Relaxed structures: P63/mmc Re(10-10) on R-3c TeO3(11-20)

3 cells of Re(10-10) on 1 of TeO3(11-20), with [1-213] along [1-10-1]; the film is strained by +2.5% and −2.3% in the plane and +0.2% along its normal. The learned potential PET-MAD placed the film on the substrate, for up to three pairs of terminations. DFT then relaxed up to 6 Å on each side of the interface, with the rest of the substrate held and the rest of the film rigid, and the same atoms of each slab alone.

The interface (48 O, 30 Re and 16 Te atoms), relaxed in r2SCAN+rVV10:
94
Lattice="5.1811 0 0 0.579 7.096 0 0 0 44.8" pbc="T T F"
O 2.019 4.257 6.55
O 4.05 6.38 6.563
O 2.733 1.771 7.285
Te 2.809 3.589 8.008
Te 3.241 7.051 8.008
O 0.915 0.445 8.713
O 4.555 3.103 8.711
O 3.019 5.32 8.895
O 3.601 0.578 9.55
O 1.87 2.97 9.551
O 5.611 5.321 9.67
Te 5.442 3.556 10.406
Te 0.605 7.085 10.404
O 5.324 1.774 11.107
O 3.806 4.053 11.258
O 2.241 6.593 11.259
O 1.24 4.075 11.983
O 4.812 6.572 11.986
O 2.736 1.774 12.15
Te 2.591 0 12.876
Te 2.88 3.548 12.876
O 3.025 5.322 13.562
O 0.972 0.499 13.753
O 4.499 3.049 13.753
O 3.562 0.499 14.44
O 1.908 3.049 14.44
O 0.434 5.322 14.631
Te 0 0 15.317
Te 0.29 3.548 15.317
O 0.145 1.774 16.004
O 3.852 4.047 16.195
O 2.198 6.597 16.195
O 1.261 4.047 16.881
O 4.788 6.597 16.881
O 2.735 1.774 17.072
Te 2.591 0 17.759
Te 2.88 3.548 17.759
O 3.025 5.322 18.445
O 0.972 0.499 18.636
O 4.499 3.049 18.636
O 3.562 0.499 19.323
O 1.908 3.049 19.323
O 0.434 5.322 19.514
Te 0 0 20.2
Te 0.29 3.548 20.2
O 5.323 1.783 20.902
O 3.844 4.086 21.039
O 2.189 6.586 21.099
O 1.257 4.055 21.794
O 4.796 6.632 21.818
O 2.729 1.775 21.971
Te 2.91 3.548 22.599
Te 3.144 7.09 22.703
O 4.568 3.016 23.417
O 3.097 5.274 23.379
O 1.018 0.45 23.691
O 2.08 3.058 24.291
O 3.504 0.434 24.398
O 0.529 5.278 24.534
Te 0.352 3.435 24.999
Te 5.659 7.035 25.345
O 4.307 4.287 27.05
O 2.789 6.74 27.063
O 0.887 1.992 27.203
Re 4.52 6.096 27.985
Re 2.543 1.329 28.134
Re 0.866 3.835 28.111
Re 3.459 3.736 28.843
Re 1.926 6.092 28.824
Re 5.035 1.388 28.857
Re 3.198 0.197 30.402
Re 1.682 2.583 30.419
Re 5.309 4.952 30.413
Re 0.601 0.195 31.155
Re 4.258 2.566 31.163
Re 2.712 4.927 31.152
Re 2.434 1.387 32.779
Re 0.903 3.753 32.784
Re 4.552 6.115 32.798
Re 5.02 1.387 33.556
Re 3.486 3.752 33.556
Re 1.952 6.117 33.556
Re 3.197 0.202 35.168
Re 1.663 2.568 35.168
Re 5.31 4.933 35.168
Re 0.606 0.203 35.976
Re 4.253 2.568 35.976
Re 2.719 4.934 35.976
Re 2.429 1.39 37.563
Re 0.895 3.756 37.563
Re 4.543 6.121 37.563
Re 5.021 1.386 38.199
Re 3.487 3.752 38.199
Re 1.953 6.117 38.199

The slab of R-3c TeO3(11-20) alone (48 O and 16 Te atoms), relaxed in r2SCAN+rVV10:
64
Lattice="5.1811 0 0 0.579 7.096 0 0 0 33.6" pbc="T T F"
O 2.019 4.257 6.813
O 4.05 6.38 6.825
O 2.733 1.771 7.548
Te 2.809 3.589 8.271
Te 3.241 7.051 8.271
O 0.915 0.445 8.976
O 4.555 3.103 8.974
O 3.019 5.32 9.158
O 3.601 0.578 9.813
O 1.87 2.97 9.814
O 5.611 5.321 9.933
Te 5.442 3.556 10.669
Te 0.605 7.085 10.667
O 5.324 1.774 11.37
O 3.806 4.053 11.521
O 2.241 6.593 11.522
O 1.24 4.075 12.246
O 4.812 6.572 12.249
O 2.736 1.774 12.413
Te 2.591 0 13.138
Te 2.88 3.548 13.138
O 3.025 5.322 13.825
O 0.972 0.499 14.016
O 4.499 3.049 14.016
O 3.562 0.499 14.702
O 1.908 3.049 14.702
O 0.434 5.322 14.893
Te 0 0 15.58
Te 0.29 3.548 15.58
O 0.145 1.774 16.267
O 3.852 4.047 16.457
O 2.198 6.597 16.457
O 1.261 4.047 17.144
O 4.788 6.597 17.144
O 2.735 1.774 17.335
Te 2.591 0 18.021
Te 2.88 3.548 18.021
O 3.025 5.322 18.708
O 0.972 0.499 18.899
O 4.499 3.049 18.899
O 3.562 0.499 19.585
O 1.908 3.049 19.585
O 0.434 5.322 19.776
Te 0 0 20.463
Te 0.29 3.548 20.463
O 0.145 1.774 21.156
O 3.841 4.053 21.346
O 2.209 6.593 21.346
O 1.237 4.039 22.05
O 4.813 6.606 22.05
O 2.735 1.775 22.239
Te 2.858 3.554 22.924
Te 3.192 7.091 22.924
O 3.025 5.323 23.615
O 1.013 0.555 23.777
O 4.458 2.995 23.778
O 0.434 5.323 24.445
O 3.511 0.432 24.594
O 1.96 3.119 24.595
Te 5.402 3.591 25.318
Te 0.649 7.056 25.318
O 0.145 1.775 26.002
O 4.567 4.242 26.741
O 1.487 6.404 26.739

The strained slab of P63/mmc Re(10-10) alone (30 Re atoms), relaxed in r2SCAN+rVV10:
30
Lattice="5.1811 0 0 0.579 7.096 0 0 0 24" pbc="T T F"
Re 2.59 1.401 6.973
Re 1.056 3.766 6.973
Re 4.703 6.132 6.973
Re 5.18 1.402 7.634
Re 3.646 3.768 7.634
Re 2.112 6.133 7.634
Re 3.357 0.219 9.242
Re 1.823 2.584 9.242
Re 5.47 4.949 9.242
Re 0.766 0.219 9.994
Re 4.413 2.584 9.994
Re 2.879 4.95 9.994
Re 2.59 1.401 11.621
Re 1.056 3.767 11.621
Re 4.703 6.132 11.621
Re 5.18 1.402 12.381
Re 3.646 3.767 12.381
Re 2.112 6.132 12.381
Re 3.357 0.217 13.993
Re 1.823 2.583 13.993
Re 5.47 4.948 13.993
Re 0.766 0.218 14.801
Re 4.413 2.583 14.801
Re 2.879 4.949 14.801
Re 2.59 1.405 16.388
Re 1.056 3.771 16.388
Re 4.703 6.136 16.388
Re 5.181 1.401 17.024
Re 3.647 3.767 17.024
Re 2.113 6.132 17.024

The interface (48 O, 30 Re and 16 Te atoms), relaxed in r2SCAN+rVV10:
94
Lattice="5.1811 0 0 0.579 7.096 0 0 0 46.08" pbc="T T F"
O 3.327 4.416 6.972
O 1.818 4.467 7.303
O 2.726 1.899 7.925
Te 3.163 7.064 8.628
Te 2.901 3.609 8.71
O 0.891 0.454 9.386
O 4.621 3.082 9.406
O 3.08 5.298 9.563
O 3.573 0.554 10.167
O 1.904 2.973 10.226
O 0.465 5.318 10.345
Te 0.29 3.552 11.089
Te 0.582 7.089 11.076
O 5.314 1.767 11.782
O 3.825 4.05 11.933
O 2.226 6.601 11.93
O 4.799 6.564 12.649
O 1.243 4.079 12.668
O 2.733 1.775 12.82
Te 2.591 0 13.547
Te 2.88 3.548 13.547
O 3.025 5.322 14.234
O 0.972 0.499 14.425
O 4.499 3.049 14.425
O 3.562 0.499 15.111
O 1.908 3.049 15.111
O 0.434 5.322 15.302
Te 0 0 15.989
Te 0.29 3.548 15.989
O 0.145 1.774 16.675
O 3.852 4.047 16.866
O 2.198 6.597 16.866
O 1.261 4.047 17.553
O 4.788 6.597 17.553
O 2.735 1.774 17.744
Te 2.591 0 18.43
Te 2.88 3.548 18.43
O 3.025 5.322 19.117
O 0.972 0.499 19.308
O 4.499 3.049 19.308
O 3.562 0.499 19.994
O 1.908 3.049 19.994
O 0.434 5.322 20.185
Te 0 0 20.872
Te 0.29 3.548 20.872
O 0.145 1.773 21.581
O 3.859 4.058 21.78
O 2.185 6.566 21.79
O 1.239 4.023 22.497
O 4.804 6.612 22.48
O 2.724 1.763 22.679
Te 2.891 3.545 23.33
Te 3.16 7.079 23.339
O 3.073 5.309 24.093
O 0.979 0.526 24.312
O 4.531 2.986 24.282
O 3.491 0.459 24.979
O 2.023 3.067 25.068
O 0.543 5.318 25.105
Te 0.343 3.555 25.782
Te 5.708 7.091 25.824
O 1.844 0.122 27.432
O 4.911 5.596 27.846
O 4.674 1.947 28.005
Re 1.196 1.268 28.93
Re 3.18 6.065 28.875
Re 4.599 3.765 28.996
Re 2.122 3.679 29.734
Re 3.751 1.349 29.785
Re 0.531 6.024 29.757
Re 1.829 0.151 31.248
Re 0.316 2.534 31.31
Re 3.952 4.893 31.341
Re 4.436 0.151 32.102
Re 2.884 2.5 32.059
Re 1.367 4.89 32.07
Re 1.08 1.339 33.693
Re 4.715 3.698 33.688
Re 3.182 6.056 33.697
Re 3.658 1.332 34.456
Re 2.124 3.697 34.456
Re 0.59 6.062 34.456
Re 1.835 0.147 36.068
Re 0.301 2.513 36.068
Re 3.948 4.878 36.068
Re 4.425 0.148 36.875
Re 2.891 2.513 36.875
Re 1.357 4.879 36.875
Re 1.067 1.335 38.463
Re 4.714 3.701 38.463
Re 3.18 6.066 38.463
Re 3.659 1.331 39.099
Re 2.125 3.697 39.099
Re 0.591 6.062 39.099

The slab of R-3c TeO3(11-20) alone (48 O and 16 Te atoms), relaxed in r2SCAN+rVV10:
64
Lattice="5.1811 0 0 0.579 7.096 0 0 0 33.6" pbc="T T F"
O 3.327 4.416 6.564
O 1.818 4.467 6.894
O 2.726 1.899 7.516
Te 3.163 7.064 8.22
Te 2.901 3.609 8.301
O 0.891 0.454 8.978
O 4.621 3.082 8.998
O 3.08 5.298 9.155
O 3.573 0.554 9.759
O 1.904 2.973 9.818
O 0.465 5.318 9.936
Te 0.29 3.552 10.681
Te 0.582 7.089 10.668
O 5.314 1.767 11.373
O 3.825 4.05 11.525
O 2.226 6.601 11.522
O 4.799 6.564 12.241
O 1.243 4.079 12.26
O 2.733 1.775 12.411
Te 2.591 0 13.139
Te 2.88 3.548 13.139
O 3.025 5.322 13.825
O 0.972 0.499 14.017
O 4.499 3.049 14.017
O 3.562 0.499 14.703
O 1.908 3.049 14.703
O 0.434 5.322 14.894
Te 0 0 15.581
Te 0.29 3.548 15.581
O 0.145 1.774 16.267
O 3.852 4.047 16.458
O 2.198 6.597 16.458
O 1.261 4.047 17.145
O 4.788 6.597 17.145
O 2.735 1.774 17.336
Te 2.591 0 18.022
Te 2.88 3.548 18.022
O 3.025 5.322 18.709
O 0.972 0.499 18.9
O 4.499 3.049 18.9
O 3.562 0.499 19.586
O 1.908 3.049 19.586
O 0.434 5.322 19.777
Te 0 0 20.464
Te 0.29 3.548 20.464
O 0.148 1.773 21.158
O 2.205 6.588 21.332
O 3.856 4.058 21.361
O 4.792 6.608 22.043
O 1.251 4.024 22.053
O 2.752 1.779 22.236
Te 2.883 3.548 22.93
Te 3.163 7.095 22.912
O 2.984 5.324 23.614
O 0.982 0.555 23.765
O 4.476 3.016 23.849
O 5.547 5.353 24.415
O 3.447 0.446 24.569
O 1.971 3.111 24.584
Te 5.744 7.031 25.283
Te 0.297 3.596 25.373
O 0.152 1.647 26.033
O 1.676 6.16 26.619
O 5.319 6.218 26.986
